Relaxed structures: Pnma Cs2S(100) on P63mc GaN(11-20)

1 cell of Cs2S(100) on 2 of GaN(11-20), with [010] along [1-100]; the film is strained by +2.9% and −0.5% in the plane and −1.5% along its normal. The learned potential PET-MAD placed the film on the substrate, for up to three pairs of terminations. DFT then relaxed up to 6 Å on each side of the interface, with the rest of the substrate held and the rest of the film rigid, and the same atoms of each slab alone.

The interface (20 Cs, 48 Ga, 48 N and 10 S atoms), relaxed in r2SCAN+rVV10:
126
Lattice="0 5.512 0 -10.3655 0 0 0 0 53.76" pbc="T T F"
N -7.115 0.934 6.842
N -1.933 0.934 6.842
N -9.708 4.575 6.843
N -4.525 4.575 6.843
Ga -5.309 0.725 7.071
Ga -0.126 0.725 7.071
Ga -7.901 4.783 7.069
Ga -2.718 4.783 7.069
N -9.723 1.835 8.43
N -4.54 1.835 8.43
Ga -7.774 1.857 8.391
Ga -2.591 1.857 8.391
N -7.133 3.675 8.429
Ga -5.184 3.653 8.39
N -1.95 3.675 8.429
Ga -0.002 3.653 8.39
N -7.143 0.927 10.019
Ga -5.188 0.911 10.047
N -1.96 0.927 10.019
Ga -0.005 0.911 10.047
N -9.734 4.583 10.019
Ga -7.779 4.6 10.046
N -4.551 4.583 10.019
Ga -2.597 4.6 10.046
N -9.727 1.837 11.614
Ga -7.774 1.837 11.614
N -4.544 1.837 11.614
Ga -2.592 1.837 11.614
N -7.135 3.675 11.614
Ga -5.183 3.675 11.614
N -1.953 3.675 11.614
Ga 0 3.675 11.614
N -7.135 0.919 13.205
Ga -5.183 0.919 13.205
N -1.953 0.919 13.205
Ga 0 0.919 13.205
N -9.727 4.593 13.205
Ga -7.774 4.593 13.205
N -4.544 4.593 13.205
Ga -2.592 4.593 13.205
N -9.727 1.837 14.796
Ga -7.774 1.837 14.796
N -4.544 1.837 14.796
Ga -2.592 1.837 14.796
N -7.135 3.675 14.796
Ga -5.183 3.675 14.796
N -1.953 3.675 14.796
Ga 0 3.675 14.796
N -7.135 0.919 16.387
Ga -5.183 0.919 16.387
N -1.953 0.919 16.387
Ga 0 0.919 16.387
N -9.727 4.593 16.387
Ga -7.774 4.593 16.387
N -4.544 4.593 16.387
Ga -2.592 4.593 16.387
N -9.727 1.837 17.978
Ga -7.774 1.837 17.978
N -4.544 1.837 17.978
Ga -2.592 1.837 17.978
N -7.135 3.675 17.978
Ga -5.183 3.675 17.978
N -1.953 3.675 17.978
Ga 0 3.675 17.978
Ga -10.362 0.926 19.585
N -7.142 0.918 19.567
Ga -5.192 0.91 19.556
N -1.952 0.91 19.551
N -9.742 4.593 19.595
Ga -7.796 4.593 19.57
N -4.543 4.591 19.562
Ga -2.584 4.589 19.564
N -4.56 1.816 21.148
Ga -2.599 1.837 21.104
Ga -7.801 1.855 21.13
Ga -5.208 3.655 21.114
N -1.96 3.669 21.143
N -9.743 1.847 21.175
N -7.16 3.697 21.172
Ga -0.002 3.693 21.237
Ga -5.206 0.855 22.749
N -1.956 0.895 22.707
N -4.545 4.558 22.735
Ga -2.577 4.587 22.75
N -7.152 0.943 22.762
Ga -0.007 0.954 22.839
Ga -7.836 4.644 22.794
N -9.769 4.625 22.866
Ga -2.711 2.037 24.001
Ga -5.325 3.39 24.037
Ga -7.992 2.093 24.068
N -4.522 1.745 24.314
N -7.103 3.707 24.329
N -1.998 3.682 24.321
N -9.771 1.935 24.355
Ga -0.102 3.717 24.587
Cs -3.418 5.096 26.424
Cs -7.078 0.044 26.704
S -10.244 4.592 26.755
Cs -1.548 2.157 28.11
S -4.982 2.643 28.12
Cs -7.958 2.679 29.391
Cs -4.317 5.355 30.085
Cs -0.274 5.242 30.823
S -7.323 5.3 31.613
S -2.141 2.545 31.763
Cs -5.44 2.544 32.515
Cs -9.568 2.536 33.581
Cs -2.854 5.292 33.968
Cs -6.981 5.278 35.033
S -10.28 5.283 35.784
S -5.097 2.524 35.936
Cs -1.798 2.524 36.683
Cs -8.036 2.538 37.747
Cs -4.383 5.289 38.14
Cs -0.256 5.302 39.203
S -7.323 5.3 39.952
S -2.141 2.545 40.102
Cs -5.433 2.542 40.772
Cs -9.645 2.546 42.002
Cs -2.874 5.298 42.495
Cs -6.877 5.301 43.336
S -5.158 2.546 44.185
S -10.237 5.295 44.431
Cs -2.098 2.536 45.468
Cs -8.264 2.55 45.826

The strained slab of Pnma Cs2S(100) alone (20 Cs and 10 S atoms), relaxed in r2SCAN+rVV10:
30
Lattice="0 5.512 0 -10.3655 0 0 0 0 33.6" pbc="T T F"
Cs -3.34 5.247 6.908
Cs -7.52 5.248 7.305
S -5.316 2.493 8.226
S -0.255 5.249 8.494
Cs -1.961 2.493 9.322
Cs -8.324 2.498 10.195
Cs -4.702 5.255 10.698
Cs -0.518 5.254 11.879
S -7.59 5.256 12.556
S -2.408 2.501 12.707
Cs -5.706 2.5 13.459
Cs -9.835 2.492 14.525
Cs -3.12 5.248 14.912
Cs -7.248 5.234 15.977
S -0.181 5.239 16.727
S -5.364 2.48 16.879
Cs -2.065 2.48 17.626
Cs -8.302 2.494 18.691
Cs -4.649 5.245 19.083
Cs -0.523 5.258 20.147
S -7.59 5.256 20.895
S -2.408 2.501 21.045
Cs -5.699 2.498 21.716
Cs -9.911 2.503 22.945
Cs -3.141 5.254 23.439
Cs -7.143 5.257 24.28
S -5.425 2.502 25.129
S -0.138 5.251 25.375
Cs -2.365 2.492 26.411
Cs -8.53 2.506 26.77

The interface (20 Cs, 48 Ga, 48 N and 10 S atoms), relaxed in r2SCAN+rVV10:
126
Lattice="0 5.512 0 -10.3655 0 0 0 0 53.76" pbc="T T F"
N -7.115 0.934 6.539
N -1.933 0.934 6.539
N -9.708 4.575 6.54
N -4.525 4.575 6.54
Ga -5.309 0.725 6.768
Ga -0.126 0.725 6.768
Ga -7.901 4.783 6.766
Ga -2.718 4.783 6.766
N -9.723 1.835 8.126
N -4.54 1.835 8.126
Ga -7.774 1.857 8.088
Ga -2.591 1.857 8.088
N -7.133 3.675 8.126
Ga -5.184 3.653 8.087
N -1.95 3.675 8.126
Ga -0.002 3.653 8.087
N -7.143 0.927 9.716
Ga -5.188 0.911 9.743
N -1.96 0.927 9.716
Ga -0.005 0.911 9.743
N -9.734 4.583 9.716
Ga -7.779 4.6 9.743
N -4.551 4.583 9.716
Ga -2.597 4.6 9.743
N -9.727 1.837 11.31
Ga -7.774 1.837 11.31
N -4.544 1.837 11.31
Ga -2.592 1.837 11.31
N -7.135 3.675 11.31
Ga -5.183 3.675 11.31
N -1.953 3.675 11.31
Ga 0 3.675 11.31
N -7.135 0.919 12.902
Ga -5.183 0.919 12.902
N -1.953 0.919 12.902
Ga 0 0.919 12.902
N -9.727 4.593 12.902
Ga -7.774 4.593 12.902
N -4.544 4.593 12.902
Ga -2.592 4.593 12.902
N -9.727 1.837 14.493
Ga -7.774 1.837 14.493
N -4.544 1.837 14.493
Ga -2.592 1.837 14.493
N -7.135 3.675 14.493
Ga -5.183 3.675 14.493
N -1.953 3.675 14.493
Ga 0 3.675 14.493
N -7.135 0.919 16.084
Ga -5.183 0.919 16.084
N -1.953 0.919 16.084
Ga 0 0.919 16.084
N -9.727 4.593 16.084
Ga -7.774 4.593 16.084
N -4.544 4.593 16.084
Ga -2.592 4.593 16.084
N -9.727 1.837 17.675
Ga -7.774 1.837 17.675
N -4.544 1.837 17.675
Ga -2.592 1.837 17.675
N -7.135 3.675 17.675
Ga -5.183 3.675 17.675
N -1.953 3.675 17.675
Ga 0 3.675 17.675
N -4.539 4.603 19.249
N -7.128 0.917 19.254
Ga -5.171 0.926 19.27
N -1.966 0.937 19.296
Ga -0.017 0.926 19.271
N -9.727 4.603 19.257
Ga -7.778 4.599 19.256
Ga -2.585 4.604 19.269
Ga -7.788 1.845 20.806
N -7.144 3.684 20.845
Ga -5.186 3.673 20.798
Ga -0.013 3.671 20.82
N -9.742 1.828 20.869
N -4.549 1.838 20.863
Ga -2.591 1.86 20.927
N -1.958 3.703 20.859
N -7.118 0.917 22.414
N -9.731 4.597 22.44
N -4.539 4.599 22.413
Ga -5.15 0.908 22.493
Ga -0.058 0.892 22.502
Ga -7.789 4.628 22.459
Ga -2.584 4.635 22.49
N -1.99 0.969 22.567
Ga -7.929 2.043 23.703
Ga -5.324 3.423 23.665
Ga -0.188 3.467 23.756
N -9.708 1.828 24.042
N -7.121 3.691 24.012
N -1.968 3.733 24.025
N -4.563 1.801 24.09
Ga -2.643 1.948 24.291
Cs -3.973 4.674 26.309
S -2.148 1.74 26.564
Cs -6.507 1.981 26.851
Cs -10.222 4.741 26.951
S -7.188 4.759 28.522
Cs -4.458 4.876 30.218
Cs -8.234 2.054 30.421
Cs -1.763 2.103 31.182
S -5.204 2.098 32.144
S -0.02 4.855 32.294
Cs -7.088 4.854 33.047
Cs -2.959 4.846 34.112
Cs -9.673 2.09 34.499
Cs -5.546 2.076 35.565
S -2.247 2.081 36.315
S -7.43 4.835 36.467
Cs -0.363 4.834 37.214
Cs -4.492 4.848 38.279
Cs -8.145 2.087 38.671
Cs -1.905 2.1 39.735
S -5.204 2.098 40.483
S -0.02 4.855 40.633
Cs -7.104 4.851 41.478
Cs -2.925 4.857 42.401
Cs -9.626 2.094 42.801
Cs -5.413 2.097 44.056
S -2.107 2.104 44.514
S -7.755 4.855 44.937
Cs -0.992 4.859 45.937
Cs -8.349 2.108 46.7

The strained slab of Pnma Cs2S(100) alone (20 Cs and 10 S atoms), relaxed in r2SCAN+rVV10:
30
Lattice="0 5.512 0 -10.3655 0 0 0 0 33.6" pbc="T T F"
Cs -3.429 5.043 6.601
Cs -6.266 2.292 7.321
S -2.711 2.286 8.248
S -7.418 5.049 8.643
Cs -0.387 5.043 9.101
Cs -4.598 5.051 10.428
Cs -8.282 2.294 10.771
Cs -2.077 2.291 11.703
S -5.374 2.291 12.524
S -0.19 5.048 12.674
Cs -7.258 5.047 13.426
Cs -3.129 5.039 14.492
Cs -9.843 2.284 14.879
Cs -5.716 2.269 15.944
S -2.417 2.274 16.695
S -7.6 5.028 16.846
Cs -0.533 5.027 17.593
Cs -4.662 5.041 18.658
Cs -8.315 2.281 19.05
Cs -2.075 2.294 20.114
S -5.374 2.291 20.862
S -0.19 5.048 21.012
Cs -7.274 5.044 21.857
Cs -3.095 5.05 22.78
Cs -9.796 2.287 23.181
Cs -5.583 2.291 24.435
S -2.277 2.297 24.893
S -7.924 5.048 25.317
Cs -1.162 5.053 26.316
Cs -8.519 2.301 27.079
